Relaxed point defects in Zn2SiO4 (Pbca)

Each is one defect in a periodic cell, named by the atoms that it adds and removes. Nearby atoms may have rearranged, and its site needn't be the most stable one. Unless it was free, the lattice is the bulk crystal's, which may come from another functional.

One interstitial Ar atom (ArO64Si16Zn32), relaxed in r2SCAN with the lattice free:
113
Lattice="-6.1231 0.055 9.8071 0.0248 0.1425 19.6302 -12.2293 10.936 9.8784" pbc="T T T"
Zn -2.715 1.791 3.151
O -2.561 1.465 5.126
Zn -0.91 0.61 5.671
Si -3.867 1.373 6.096
Zn -5.66 3.742 6.831
O -4.003 2.735 7.04
O -3.678 0.158 7.174
O -0.612 0.171 7.55
Si -8.352 6.78 8.639
Zn -4.081 0.75 8.987
O -2.218 1.132 9.518
O -5.734 1.567 9.574
O -9.632 6.938 9.645
O -5.172 4.473 10.107
O -8.682 4.268 10.547
Zn -6.988 4.934 10.678
Si -11.442 9.607 11.007
Zn -5.822 1.849 11.587
Zn -9.52 7.286 11.636
O -4.095 2.779 11.906
O -11.224 8.289 11.98
O -10.013 5.576 12.391
O -6.734 5.455 12.535
O -7.144 2.822 12.677
Zn -2.67 1.802 12.817
Si -6.998 4.211 13.555
Zn -10.158 4.869 14.159
O -5.703 4.145 14.525
O -8.28 4.465 14.537
O -13.162 9.827 14.488
O -5.23 1.009 14.769
O -2.535 1.389 14.76
O -12.664 7.031 14.973
O -10.065 6.647 15.124
Zn -0.882 0.722 15.496
Si -3.912 1.377 15.636
Zn -8.216 6.205 15.612
Si -11.397 6.917 16.002
O -4.063 2.917 16.108
Zn -5.805 3.786 16.448
O -3.719 0.311 16.877
O -11.234 8.277 16.922
O -11.638 5.684 17.051
O -0.59 0.234 17.349
O -8.577 5.682 17.455
O -14.305 8.203 17.497
O -7.077 2.821 17.577
Zn -8.766 3.794 17.921
Zn -12.645 9.213 17.927
Si -6.984 1.423 18.455
Si -8.341 6.92 18.508
Ar -3.915 3.184 18.6
Zn -4.055 0.63 18.759
Zn -11.268 6.27 18.867
O -2.169 1.119 19.317
O -13.131 6.667 19.342
O -5.736 1.435 19.503
O -9.624 7.032 19.515
O -8.687 4.114 19.895
O -12.72 9.52 19.895
O -16.255 9.924 19.883
O -5.239 4.678 20.235
Zn -14.396 10.317 20.443
Zn -7.114 5.003 20.594
Si -10.005 4.222 20.855
Si -11.424 9.664 20.887
Zn -5.728 1.931 21.454
Zn -9.537 7.316 21.493
O -11.218 8.314 21.816
O -17.823 10.888 21.862
O -4.143 2.983 21.979
O -9.77 5.415 21.961
O -14.711 10.855 22.273
O -7.132 2.918 22.513
O -6.869 5.509 22.457
O -14.269 8.312 22.458
Zn -12.589 7.356 22.849
Si -14.447 9.67 23.377
Si -6.966 4.247 23.481
Zn -17.432 10.215 23.655
Zn -10.132 4.927 23.806
O -13.12 9.936 24.289
O -15.746 9.537 24.364
O -5.681 4.142 24.475
O -8.265 4.514 24.477
O -5.15 1.236 24.79
O -10.102 6.684 24.844
O -12.702 7.068 24.822
Zn -8.247 6.607 25.379
Si -11.407 6.942 25.803
Zn -15.67 9.318 26.34
Zn -8.563 3.921 26.417
O -11.223 8.3 26.72
O -11.615 5.703 26.858
O -8.535 5.746 27.147
O -7.136 2.852 27.22
O -14.311 8.329 27.377
Zn -12.61 9.289 27.714
Si -6.998 1.521 28.208
Zn -11.276 6.23 28.719
O -13.143 6.721 29.228
O -12.722 9.585 29.675
O -16.22 9.947 29.769
Zn -14.354 10.41 30.331
Si -10.029 4.472 30.966
O -17.759 10.952 31.754
O -14.72 10.967 32.163
O -14.284 8.369 32.299
Zn -12.54 7.414 32.607
Si -14.468 9.732 33.214
Zn -17.379 10.434 33.581
O -15.75 9.614 34.223
Zn -15.688 9.377 36.216
